Relaxed structures from a DFT study of the intrinsic stacking fault on (111) in a random zinc-blende Ga0.5In0.5As alloy

They can include metastable forms and reference structures, such as a clean host or a free molecule. Learned potentials proposed many of the starting structures, and made any amorphous part.

The alloy (72 As, 36 Ga and 36 In atoms), relaxed in r2SCAN:
144
Lattice="12.4885 -7.2102 0 0 14.4205 0 -2.0814 1.2017 20.4218" pbc="T T T"
In 6.282 -1.115 0.317
In 2.022 -1.158 0.432
Ga 10.497 -1.185 0.437
Ga 4.141 2.417 0.432
Ga 8.354 2.414 0.387
In 6.247 5.906 0.387
In 4.09 9.629 0.383
In 8.399 -4.783 0.477
Ga 0.011 2.428 0.508
Ga 1.988 5.934 0.47
Ga 10.425 6.001 0.513
In -0.03 9.585 0.478
As 10.539 -1.271 2.935
As 6.236 -1.119 2.941
As 4.029 2.471 2.926
As 8.447 2.481 2.86
As -0.016 2.355 2.992
As 1.908 5.932 2.968
As 10.539 5.921 2.999
As 6.251 6.055 2.994
As 4.012 9.723 2.999
As 8.449 -4.727 3.106
As 0.015 9.564 3.144
As 1.937 13.147 3.075
Ga 10.506 -3.597 3.847
Ga -0.023 0.012 3.844
In 8.423 0.025 3.788
Ga 1.979 3.588 3.798
In 6.251 3.589 3.826
Ga 10.448 3.573 3.822
In 4.055 7.22 3.775
In 6.217 -3.557 3.859
In 4.076 0.012 3.878
Ga -0.033 7.179 3.868
In 8.421 7.189 3.905
Ga 2.021 10.826 3.908
As 10.496 -3.666 6.341
As -0.029 0.118 6.324
As 1.969 3.548 6.293
As 10.326 3.514 6.309
As 8.42 0.036 6.405
As 6.344 3.652 6.443
As -0.117 7.132 6.355
As 4.155 7.218 6.374
As 2.161 10.867 6.366
As 6.147 -3.507 6.463
As 4.06 -0.019 6.509
As 8.453 7.143 6.532
In -0.041 12.047 7.139
Ga 10.442 -5.986 7.225
Ga 2.02 1.218 7.166
Ga 10.398 1.191 7.223
Ga -0.02 4.781 7.193
In 4.108 4.771 7.215
Ga 8.392 4.759 7.243
Ga 4.132 -2.377 7.295
In 8.377 -2.42 7.284
In 6.265 1.192 7.324
In 2.023 8.395 7.271
In 6.267 8.431 7.313
As 2.065 1.216 9.626
As 10.299 -5.929 9.708
As 10.329 1.151 9.724
As 8.327 4.651 9.704
As -0.015 4.949 9.69
As -0.006 12.013 9.744
As 4.279 -2.467 9.776
As 4.043 4.861 9.827
As 8.355 -2.427 9.916
As 6.356 1.112 9.94
As 2.18 8.361 9.902
As 6.239 8.517 9.936
Ga 10.397 -1.182 10.54
Ga 8.313 -4.791 10.644
Ga 6.293 -1.257 10.639
In 2.128 -1.209 10.628
Ga 8.362 2.369 10.645
In -0.013 2.465 10.614
Ga 2.035 6.003 10.639
In 4.17 2.39 10.665
In 6.259 5.985 10.661
In 10.371 6.022 10.666
In -0.016 9.58 10.673
Ga 4.164 9.632 10.68
As 10.415 -1.201 12.992
As 6.227 -1.202 13.088
As 8.373 2.577 13.139
As 2.05 5.855 13.113
As 8.342 9.451 13.102
As 3.999 9.652 13.148
As 0.171 2.298 13.248
As 4.209 2.513 13.287
As 6.374 5.942 13.285
As 10.454 6.026 13.319
As -0.025 9.758 13.292
As 2.003 13.198 13.265
In 10.459 -3.653 13.947
In 8.342 0.08 13.966
In -0.006 7.23 14.008
In 4.152 7.152 14.026
Ga 8.386 7.158 14.009
In 6.226 10.767 14
In 4.152 0.026 14.131
Ga 2.131 3.572 14.065
Ga 6.29 3.611 14.066
Ga 10.413 3.661 14.086
Ga 2.039 10.872 14.066
Ga 0.025 14.396 14.094
As 8.339 7.213 16.447
As 2.156 3.531 16.544
As 2.113 10.921 16.548
As 10.389 -3.58 16.552
As 6.124 -3.533 16.624
As 0.136 -0.035 16.568
As 8.321 0.175 16.612
As 6.179 3.528 16.552
As 10.514 3.571 16.564
As -0.147 7.243 16.616
As 4.103 7.033 16.661
As 4.219 0.025 16.766
Ga 0.04 12.028 17.337
In 10.442 -6.026 17.448
Ga 4.128 -2.353 17.431
Ga 2.129 1.207 17.423
Ga 4.16 4.674 17.43
In 8.331 4.785 17.423
In 6.227 8.385 17.449
In 8.303 -2.311 17.476
Ga 6.278 1.243 17.483
Ga 10.386 1.244 17.457
In 0.03 4.787 17.504
In 2.014 8.432 17.466
As -0.074 12.054 19.809
As 2.034 1.342 19.909
As 4.158 4.614 19.94
As 4.177 12.006 19.894
As 10.426 1.109 19.958
As 6.441 1.278 19.973
As 10.261 -5.907 20.084
As 8.468 -2.314 20.098
As -0.007 4.775 20.141
As 8.243 4.891 20.061
As 1.933 8.3 20.089
As 6.353 8.349 20.075

The alloy (72 As, 36 Ga and 36 In atoms), relaxed in r2SCAN:
144
Lattice="12.4885 -7.2102 0 0 14.4205 0 0 -2.4034 20.4184" pbc="T T T"
In 8.355 -4.713 0.404
Ga 2.107 -1.187 0.422
Ga 6.201 -1.171 0.378
Ga 10.453 -1.163 0.4
Ga 4.119 2.302 0.445
In 8.318 2.33 0.37
In 6.197 5.955 0.394
Ga 0.034 9.611 0.422
Ga 0.104 2.385 0.506
In 2.015 6 0.519
In 10.52 6.019 0.508
In 4.08 9.708 0.464
As 2.085 -1.257 2.933
As 6.106 -1.124 2.885
As 10.541 -1.102 2.87
As 4.026 2.311 2.949
As 0.151 9.528 2.935
As 8.311 -4.723 3.014
As 0.135 2.309 2.984
As 8.334 2.473 2.976
As 6.096 6.084 3.01
As 10.551 6.08 3.129
As 4.013 9.559 3.096
As 2.077 5.958 3.173
In 10.514 -3.566 3.799
Ga 4.068 -0.026 3.782
In 8.326 0.001 3.798
In 6.144 3.6 3.816
Ga 0.042 7.201 3.835
Ga 2.051 10.839 3.834
In 6.147 -3.566 3.891
Ga 0.126 -0.018 3.857
Ga 2.069 3.558 3.86
In 10.525 3.568 3.888
Ga 4.102 7.216 3.893
In 8.3 7.235 3.864
As 0.103 -0.072 6.347
As 4.05 -0.06 6.281
As 12.407 -0.082 6.315
As 2.045 10.938 6.317
As 10.509 -3.565 6.415
As 8.423 0.047 6.424
As 1.979 3.523 6.353
As 6.242 3.603 6.405
As 4.248 7.262 6.356
As 6.14 -3.616 6.519
As 10.54 3.529 6.521
As 8.235 7.299 6.467
In 2.046 8.445 7.13
Ga 4.096 -2.384 7.164
Ga 2.068 1.175 7.196
In 6.19 1.151 7.222
Ga 10.468 1.152 7.245
Ga 0.001 4.799 7.221
Ga 0.032 12.034 7.233
In 10.467 -6.029 7.276
In 8.351 -2.407 7.323
In 4.108 4.796 7.277
In 8.361 4.819 7.321
Ga 6.218 8.439 7.288
As 4.14 -2.379 9.622
As 12.411 -2.447 9.725
As 10.402 1.046 9.706
As 2.061 1.345 9.691
As 12.37 4.889 9.713
As 2.067 8.41 9.735
As 6.121 1.259 9.833
As 6.361 8.353 9.768
As 10.437 -6.032 9.911
As 8.437 -2.488 9.94
As 4.262 4.757 9.908
As 8.317 4.911 9.945
Ga 12.475 -4.782 10.54
Ga 8.377 -4.86 10.631
In 2.06 -1.14 10.613
Ga 4.108 2.395 10.644
In 4.204 9.609 10.602
In 6.251 -1.211 10.665
Ga 10.442 -1.234 10.654
In 8.34 2.377 10.672
In 12.446 2.42 10.665
In 2.069 5.978 10.672
Ga 6.243 6.035 10.684
Ga 10.386 6.027 10.656
As 0.004 2.404 12.993
As 8.313 -4.807 13.081
As 4.12 2.237 13.118
As 10.41 5.844 13.116
As 2.244 -1.317 13.246
As 10.458 -1.029 13.152
As 6.077 6.053 13.154
As 4.08 9.589 13.232
As 6.293 -1.092 13.285
As 8.463 2.327 13.297
As 2.064 6.146 13.29
As 0.045 9.634 13.317
In 0.044 -0.05 13.939
In 10.421 -3.527 13.979
In 6.23 3.54 13.994
In 2.068 3.62 14.025
Ga 10.468 3.553 14.035
In 8.298 7.174 14.022
In 6.222 -3.585 14.094
Ga 4.207 -0.054 14.064
Ga 8.371 -0.002 14.093
Ga 0.021 7.272 14.072
Ga 4.114 7.281 14.065
Ga 2.113 10.779 14.084
As 12.455 -7.181 16.541
As 4.223 -0.108 16.544
As 10.422 3.614 16.48
As 0.127 7.19 16.543
As 10.388 -3.425 16.628
As 8.246 -0.088 16.589
As 6.168 3.423 16.617
As 1.915 3.644 16.637
As 4.176 7.351 16.552
As 2.23 10.766 16.559
As 6.27 -3.586 16.719
As 8.184 7.311 16.652
Ga 6.2 1.075 17.409
In 10.432 1.16 17.409
In 8.272 4.788 17.415
In 4.1 4.854 17.397
Ga 2.109 8.438 17.405
In 0.075 12.004 17.429
In 10.387 -5.913 17.502
Ga 4.207 -2.433 17.457
Ga 8.305 -2.408 17.479
Ga 12.447 -2.32 17.452
In 2.109 1.168 17.48
Ga 6.178 8.495 17.458
As 6.203 -5.88 19.936
As 12.406 -2.316 19.948
As 6.105 1.064 19.905
As 1.948 8.515 19.916
As 8.329 -2.571 19.966
As 4.15 -2.427 19.974
As 10.511 1.151 20.04
As 8.364 4.799 20.028
As 4.099 4.855 20
As 10.613 -5.938 20.126
As 0.147 -2.318 20.062
As 2.115 1.097 20.107

The alloy (72 As, 36 Ga and 36 In atoms), relaxed in r2SCAN:
144
Lattice="12.4885 -7.2102 0 0 14.4205 0 2.0814 1.2017 20.4166" pbc="T T T"
In 6.166 -1.143 0.405
In 10.456 -1.089 0.379
Ga 4.197 2.415 0.443
Ga 8.269 2.423 0.429
In 10.416 5.926 0.436
Ga 0.059 9.621 0.376
In 8.244 9.599 0.414
Ga 2.113 13.195 0.421
In 0.109 2.406 0.505
Ga 6.171 5.886 0.466
Ga 2.159 6.008 0.463
In 4.101 9.611 0.506
As 4.163 2.345 2.946
As 8.175 2.48 2.922
As 12.639 2.485 2.852
As 2.231 13.121 2.934
As 10.404 -1.101 2.992
As 2.201 5.922 2.954
As 6.086 5.904 2.966
As 10.423 6.075 3.031
As 8.168 9.711 3.025
As 12.627 -4.74 3.128
As 6.098 -1.269 3.054
As 4.171 9.567 3.163
Ga 4.139 0.01 3.817
In 12.598 0.038 3.814
Ga 2.199 3.595 3.845
Ga 6.136 3.576 3.811
In 10.422 3.587 3.797
In 8.212 7.213 3.803
Ga 2.13 10.795 3.831
In 10.386 -3.562 3.854
In 8.225 0.024 3.881
Ga 4.134 7.164 3.851
In 12.62 7.175 3.906
Ga 6.18 10.833 3.909
As 4.129 0.119 6.305
As 2.18 3.537 6.34
As 6.126 3.545 6.301
As 4.05 7.129 6.346
As 2.001 10.729 6.313
As 12.588 0.037 6.424
As 10.511 3.645 6.423
As 8.319 7.215 6.395
As 6.324 10.874 6.367
As 10.317 -3.508 6.46
As 8.219 -0.016 6.511
As 12.629 7.135 6.534
In 4.12 12.055 7.137
Ga 2.122 1.221 7.232
Ga 6.175 1.214 7.165
Ga 4.141 4.782 7.199
In 8.277 4.76 7.21
Ga 12.552 4.752 7.245
Ga 2.08 8.402 7.225
Ga 8.301 -2.375 7.291
In 12.548 -2.427 7.287
In 10.426 1.193 7.326
In 6.182 8.4 7.268
In 10.442 8.43 7.309
As 6.216 1.215 9.623
As 1.97 1.283 9.715
As 12.483 4.646 9.706
As 4.136 4.949 9.693
As 1.999 8.361 9.728
As 4.142 12.019 9.741
As 8.445 -2.463 9.771
As 8.204 4.86 9.821
As 12.517 -2.431 9.923
As 10.516 1.113 9.943
As 6.336 8.361 9.898
As 10.401 8.52 9.935
Ga 10.46 -1.255 10.647
In 6.287 -1.214 10.61
In 4.146 2.467 10.623
Ga 2.064 6.031 10.556
Ga 6.19 5.998 10.627
Ga 12.474 -4.794 10.66
In 8.326 2.39 10.654
Ga 12.523 2.369 10.655
In 10.421 5.988 10.655
In 4.143 9.585 10.664
Ga 8.321 9.636 10.668
In 2.031 13.236 10.674
As 2.087 6.015 13.013
As 12.508 -4.97 13.124
As 10.404 -1.195 13.1
As 6.206 5.844 13.098
As 8.154 9.658 13.134
As 6.17 -1.23 13.241
As 12.541 2.583 13.153
As 4.338 2.297 13.258
As 8.377 2.514 13.272
As 10.547 5.95 13.278
As 4.135 9.763 13.279
As 2.122 13.249 13.329
In 10.379 -3.654 13.996
In 12.51 0.094 14.01
In 2.139 3.56 13.967
In 8.309 7.15 13.973
In 4.166 7.24 14.002
Ga 4.2 -0.036 14.077
In 8.309 0.026 14.108
Ga 6.306 3.565 14.066
Ga 10.447 3.623 14.055
Ga 12.542 7.164 14.059
Ga 2.097 10.886 14.086
Ga 6.191 10.872 14.059
As 4.32 -0.055 16.545
As 10.317 3.548 16.537
As 12.482 7.213 16.512
As 6.255 10.922 16.545
As 10.254 -3.54 16.617
As 6.335 3.519 16.551
As 2.068 3.634 16.575
As 8.238 7.026 16.594
As 4.033 7.268 16.61
As 2.206 10.807 16.563
As 8.354 0.025 16.737
As 12.481 0.207 16.667
Ga 8.256 -2.344 17.407
In 12.436 -2.317 17.444
In 2.162 1.165 17.421
Ga 6.277 1.195 17.441
Ga 8.313 4.711 17.441
In 12.486 4.745 17.432
Ga 4.212 12.039 17.397
Ga 10.378 1.267 17.457
In 4.224 4.807 17.466
In 6.207 8.439 17.469
In 10.314 8.375 17.451
Ga 2.099 8.497 17.466
As 8.243 -2.381 19.863
As 6.099 1.306 19.937
As 10.375 1.344 19.934
As 4.084 12.087 19.907
As 2.184 1.134 20.05
As 8.319 4.761 19.97
As 2.277 8.484 19.963
As 12.514 -2.405 20.052
As 12.482 4.625 20.071
As 4.317 4.887 20.087
As 6.269 8.315 20.098
As 10.264 8.277 20.077

The alloy (72 As, 36 Ga and 36 In atoms), relaxed in r2SCAN:
144
Lattice="12.4885 -7.2102 0 0 14.4205 0 0 -2.4034 20.4196" pbc="T T T"
In 4.107 -2.329 0.375
In 8.329 -2.317 0.378
Ga 6.183 1.235 0.361
Ga 10.442 1.191 0.392
In 8.326 4.715 0.391
Ga 0.056 4.852 0.429
In 6.207 8.377 0.406
Ga 0.083 12.003 0.425
In 10.534 -6.032 0.474
Ga 2.119 1.22 0.484
Ga 4.099 4.743 0.456
In 2.006 8.402 0.485
As 6.092 1.095 2.855
As 10.547 1.105 2.87
As 0.143 4.901 2.914
As 0.137 12.075 2.924
As 8.301 -2.478 2.995
As 4.025 -2.331 3.023
As 2.086 1.247 2.99
As 8.342 4.728 3.003
As 4.027 4.876 2.953
As 6.104 8.349 3.016
As 10.565 -6.108 3.088
As 2.067 8.475 3.144
In 10.523 -3.59 3.822
Ga 0.123 -0.034 3.842
Ga 4.069 0.006 3.813
In 8.327 0.008 3.79
Ga 2.064 3.622 3.807
In 6.148 3.561 3.775
In 10.527 3.555 3.843
Ga 0.045 7.194 3.83
Ga 4.102 7.207 3.844
In 6.136 -3.616 3.916
In 8.307 7.195 3.861
Ga 2.062 10.873 3.867
As 0.096 -0.088 6.345
As 12.409 -0.096 6.322
As 4.054 -0.044 6.315
As 1.954 3.541 6.322
As 4.244 7.246 6.328
As 10.503 -3.568 6.441
As 8.42 0.086 6.422
As 6.237 3.604 6.379
As 2.061 10.937 6.354
As 6.133 -3.631 6.543
As 10.554 3.536 6.493
As 8.238 7.298 6.469
In 2.053 8.432 7.134
Ga 4.102 -2.377 7.191
Ga 12.481 -2.412 7.241
Ga 2.056 1.187 7.184
In 6.189 1.172 7.249
Ga 10.476 1.163 7.238
Ga 0.039 12.029 7.245
In 10.469 -6.036 7.288
In 8.342 -2.384 7.304
In 4.097 4.785 7.258
In 8.363 4.812 7.301
Ga 6.21 8.418 7.288
As 4.144 -2.379 9.647
As 12.409 -2.451 9.74
As 10.408 1.05 9.701
As 2.052 1.353 9.685
As 12.372 4.883 9.721
As 2.076 8.406 9.741
As 6.358 8.344 9.765
As 10.435 -6.035 9.922
As 8.433 -2.48 9.926
As 6.123 1.26 9.853
As 4.26 4.754 9.89
As 8.321 4.909 9.929
Ga 8.371 -4.853 10.621
Ga 12.468 -4.783 10.558
In 2.059 -1.131 10.617
Ga 4.103 2.4 10.637
In 4.212 9.605 10.618
In 6.254 -1.212 10.681
Ga 10.437 -1.229 10.65
In 8.348 2.384 10.668
In 12.453 2.415 10.671
In 2.071 5.975 10.673
Ga 6.243 6.026 10.671
Ga 10.387 6.022 10.657
As 12.483 -4.802 13.013
As 8.301 -4.792 13.073
As 10.448 -1.017 13.149
As 4.115 2.252 13.109
As 10.42 5.846 13.117
As 6.077 6.053 13.139
As 2.247 -1.306 13.252
As 6.293 -1.083 13.3
As 8.466 2.348 13.291
As 2.06 6.15 13.288
As 0.05 9.636 13.323
As 4.093 9.589 13.25
In 10.404 -3.513 13.982
In 0.048 -0.048 13.963
In 6.228 3.547 13.99
In 2.064 3.627 14.025
Ga 10.474 3.557 14.042
In 8.301 7.179 13.987
In 6.228 -3.573 14.131
Ga 4.208 -0.031 14.063
Ga 8.366 0.026 14.087
Ga 0.014 7.269 14.075
Ga 4.115 7.269 14.066
Ga 2.121 10.782 14.08
As 4.23 -0.075 16.541
As 10.426 3.604 16.488
As 0.118 7.171 16.546
As 12.463 -7.198 16.57
As 10.359 -3.411 16.633
As 8.24 -0.042 16.58
As 6.173 3.437 16.615
As 1.917 3.639 16.636
As 4.18 7.317 16.553
As 8.19 7.309 16.61
As 2.242 10.757 16.55
As 6.277 -3.574 16.766
Ga 4.201 -2.396 17.432
Ga 12.439 -2.351 17.447
Ga 6.202 1.11 17.439
In 10.438 1.155 17.432
In 4.101 4.824 17.436
In 8.278 4.803 17.397
Ga 2.113 8.415 17.37
Ga 6.186 8.474 17.426
In 0.087 11.973 17.431
In 10.375 -5.91 17.467
Ga 8.299 -2.328 17.49
In 2.111 1.175 17.498
As 12.384 -2.46 19.929
As 4.141 -2.249 19.917
As 6.108 1.153 19.945
As 2.008 8.424 19.857
As 6.219 8.423 19.873
As 8.309 -2.203 19.969
As 4.092 4.653 20.044
As 8.386 4.792 19.999
As 10.542 -5.941 20.077
As 10.562 1.145 20.064
As 2.057 1.175 20.126
As 0.184 11.938 20.058

The alloy (72 As, 36 Ga and 36 In atoms), relaxed in r2SCAN:
144
Lattice="12.4885 -7.2102 0 0 14.4205 0 2.0814 1.2017 20.4189" pbc="T T T"
In 4.132 -2.335 0.441
In 8.305 -2.317 0.366
Ga 10.405 1.191 0.383
Ga 6.188 1.269 0.376
In 8.29 4.703 0.429
Ga 0.062 4.82 0.432
In 2.034 8.401 0.4
In 10.518 8.393 0.439
Ga 0.09 11.973 0.396
Ga 2.152 1.224 0.456
Ga 4.137 4.733 0.467
In 6.2 8.401 0.479
As 12.641 -2.473 2.912
As 10.394 1.111 2.852
As 2.21 1.267 2.941
As 6.109 1.274 2.89
As 12.648 4.704 2.878
As 8.166 -2.478 2.983
As 4.17 4.851 2.98
As 10.437 8.344 3.041
As 2.214 8.499 3.026
As 8.165 4.69 3.051
As 6.084 8.503 3.108
As 4.15 12.078 3.117
In 10.41 -3.581 3.811
In 8.221 -0.002 3.833
In 12.569 -0.005 3.811
Ga 4.164 0.061 3.817
Ga 2.179 3.6 3.794
Ga 6.118 3.572 3.835
In 10.439 3.564 3.789
In 8.237 7.195 3.836
Ga 4.128 7.206 3.868
In 12.613 7.152 3.862
Ga 2.135 10.811 3.861
Ga 6.173 10.846 3.895
As 4.151 0.131 6.317
As 2.15 3.53 6.311
As 6.11 3.544 6.329
As 2.014 10.727 6.345
As 10.323 -3.5 6.43
As 12.567 0.027 6.43
As 10.519 3.67 6.422
As 4.034 7.132 6.366
As 8.33 7.218 6.431
As 6.328 10.875 6.363
As 8.216 -0.008 6.48
As 12.637 7.135 6.506
Ga 2.124 1.222 7.217
Ga 6.185 1.218 7.187
Ga 4.114 4.775 7.196
In 8.272 4.759 7.225
Ga 2.061 8.397 7.238
In 4.134 12.063 7.152
Ga 8.306 -2.369 7.27
In 12.54 -2.43 7.298
In 10.416 1.21 7.312
Ga 12.563 4.762 7.252
In 6.179 8.401 7.273
In 10.46 8.442 7.302
As 6.229 1.215 9.641
As 1.969 1.281 9.704
As 12.488 4.656 9.71
As 4.126 4.948 9.693
As 1.992 8.36 9.739
As 8.449 -2.462 9.751
As 8.203 4.86 9.837
As 4.152 12.02 9.755
As 12.517 -2.43 9.929
As 10.512 1.121 9.931
As 6.336 8.365 9.902
As 10.41 8.525 9.929
Ga 10.453 -1.25 10.629
In 6.299 -1.216 10.62
In 4.143 2.463 10.615
Ga 2.061 6.03 10.566
Ga 6.183 6.001 10.63
Ga 12.478 -4.793 10.661
In 8.332 2.393 10.678
Ga 12.516 2.375 10.653
In 10.423 5.994 10.656
In 4.141 9.582 10.672
Ga 8.327 9.64 10.661
In 2.04 13.239 10.679
As 2.075 6.008 13.022
As 12.505 -4.972 13.122
As 10.384 -1.196 13.079
As 6.192 5.85 13.105
As 8.159 9.659 13.129
As 4.327 2.293 13.248
As 12.529 2.585 13.15
As 6.171 -1.232 13.25
As 8.373 2.516 13.296
As 10.548 5.95 13.28
As 4.134 9.752 13.289
As 2.127 13.24 13.333
In 10.382 -3.646 13.993
In 12.484 0.091 13.984
In 2.132 3.552 13.974
In 4.146 7.231 14.03
In 8.309 7.151 13.968
Ga 4.202 -0.034 14.082
In 8.307 0.026 14.124
Ga 6.288 3.567 14.058
Ga 10.447 3.629 14.077
Ga 12.551 7.162 14.051
Ga 2.092 10.873 14.088
Ga 6.195 10.867 14.058
As 6.313 3.523 16.537
As 12.505 7.221 16.501
As 6.265 10.917 16.543
As 10.274 -3.513 16.616
As 4.33 -0.048 16.551
As 12.441 0.202 16.634
As 2.064 3.623 16.583
As 10.325 3.563 16.567
As 8.262 7.04 16.59
As 4.005 7.259 16.644
As 2.2 10.784 16.564
As 8.362 0.025 16.756
Ga 8.265 -2.348 17.418
In 2.173 1.16 17.446
Ga 6.297 1.203 17.441
Ga 8.286 4.714 17.409
In 12.51 4.769 17.436
In 6.205 8.424 17.434
In 10.348 8.403 17.42
Ga 4.21 12.031 17.36
In 12.456 -2.297 17.46
Ga 10.373 1.278 17.482
In 4.206 4.793 17.493
Ga 2.029 8.466 17.465
As 4.12 12.046 19.84
As 8.29 -2.402 19.865
As 6.248 1.341 19.931
As 8.192 4.758 19.906
As 14.453 1.136 19.953
As 10.369 1.401 19.958
As 6.213 8.244 20.042
As 10.436 8.386 20.027
As 12.611 -2.327 20.068
As 2.271 1.119 20.076
As 4.163 4.788 20.12
As 12.619 4.756 20.069

The alloy (72 As, 36 Ga and 36 In atoms), relaxed in r2SCAN:
144
Lattice="12.4885 -7.2102 0 0 14.4205 0 -2.0814 1.2017 20.4217" pbc="T T T"
In 4.101 -2.343 0.322
Ga 6.211 1.242 0.33
In 8.364 -2.326 0.403
Ga 10.437 1.218 0.406
Ga 4.098 4.7 0.429
In 8.333 4.708 0.405
In 1.973 8.407 0.435
In 6.246 8.375 0.407
In 10.518 -6.007 0.478
Ga 2.087 1.227 0.463
Ga 0.015 4.844 0.471
Ga 0.046 11.999 0.483
As 6.23 1.125 2.811
As 1.964 1.265 2.949
As 10.542 1.263 2.897
As 4.037 4.694 2.911
As 4.017 11.939 2.949
As 8.466 -2.491 3.032
As 8.462 4.712 3.022
As 0 4.876 2.985
As 6.276 8.359 3.015
As 0.008 12.059 3.015
As 10.536 -5.932 3.096
As 1.916 8.499 3.074
Ga 0.016 0.029 3.836
In 4.088 -0.015 3.836
In 8.409 0.017 3.784
Ga 1.986 3.603 3.789
In 6.244 3.551 3.819
Ga 10.488 3.568 3.81
In 4.078 7.183 3.777
In 6.221 -3.593 3.854
Ga 10.52 -3.589 3.868
Ga -0.043 7.222 3.853
In 8.423 7.174 3.928
Ga 2.017 10.844 3.856
As 0 0.108 6.332
As 10.359 3.505 6.312
As 1.96 3.552 6.298
As 2.171 10.873 6.333
As 10.492 -3.669 6.364
As 8.412 0.05 6.411
As 6.334 3.664 6.443
As -0.133 7.144 6.353
As 4.165 7.205 6.384
As 6.155 -3.509 6.464
As 4.067 -0.019 6.481
As 8.461 7.142 6.556
Ga 10.462 -5.994 7.23
Ga 2.035 1.219 7.169
Ga 10.393 1.195 7.241
Ga 8.404 4.748 7.23
Ga -0.026 4.79 7.198
In 4.098 4.767 7.239
In 2.024 8.401 7.246
In -0.019 12.042 7.157
Ga 4.135 -2.374 7.279
In 8.375 -2.408 7.293
In 6.257 1.204 7.323
In 6.269 8.43 7.324
As 2.073 1.219 9.629
As 10.304 -5.93 9.712
As 10.323 1.151 9.741
As 8.33 4.647 9.696
As -0.022 4.955 9.694
As 4.278 -2.462 9.759
As 4.039 4.864 9.846
As -0.004 12.012 9.758
As 8.352 -2.423 9.925
As 6.35 1.119 9.938
As 2.18 8.364 9.883
As 6.236 8.522 9.946
Ga 8.315 -4.791 10.648
Ga 6.287 -1.251 10.632
In 2.134 -1.209 10.627
Ga 10.392 -1.18 10.561
In -0.008 2.467 10.612
Ga 2.025 6.01 10.639
In 4.171 2.394 10.682
Ga 8.356 2.373 10.652
In 6.267 5.986 10.657
In 10.368 6.022 10.669
In -0.01 9.575 10.673
Ga 4.156 9.641 10.673
As 10.411 -1.204 13.017
As 6.219 -1.193 13.08
As 8.369 2.584 13.146
As 2.037 5.856 13.112
As 8.345 9.447 13.108
As 3.992 9.66 13.141
As 0.177 2.292 13.246
As 4.212 2.519 13.302
As 6.385 5.947 13.283
As 10.461 6.024 13.321
As -0.017 9.75 13.291
As 2.015 13.19 13.262
In 10.464 -3.665 13.956
In 8.327 0.087 13.969
In -0.012 7.232 14.037
In 4.149 7.154 13.986
Ga 8.396 7.157 14.029
In 6.223 10.774 13.983
In 4.148 0.031 14.14
Ga 2.129 3.574 14.068
Ga 6.287 3.627 14.083
Ga 10.423 3.657 14.073
Ga 2.033 10.871 14.084
Ga 0.04 14.386 14.085
As 2.141 3.54 16.549
As 10.518 3.561 16.545
As 8.341 7.212 16.473
As 10.38 -3.604 16.562
As 6.105 -3.509 16.604
As 0.155 -0.049 16.556
As 8.273 0.196 16.616
As 6.159 3.562 16.575
As 4.085 7.052 16.613
As -0.164 7.258 16.649
As 2.093 10.928 16.577
As 4.192 0.039 16.775
Ga 4.111 -2.336 17.433
In 8.294 -2.303 17.434
Ga 2.116 1.219 17.444
Ga 4.126 4.722 17.424
In 8.354 4.765 17.418
In 6.199 8.405 17.39
In 10.481 8.36 17.446
Ga 0.013 12.03 17.371
Ga 10.342 1.247 17.453
Ga 6.223 1.274 17.49
In 0.012 4.79 17.496
In 2.023 8.434 17.473
As 4.162 -2.391 19.881
As 10.272 1.13 19.939
As 2.056 1.366 19.931
As 4.041 4.76 19.923
As -0.109 12.044 19.854
As 8.462 -2.339 20.037
As 6.244 1.39 19.969
As 8.476 4.755 20.048
As 6.321 8.379 19.989
As -1.925 1.11 20.078
As -0.057 4.79 20.124
As 2.02 8.254 20.088
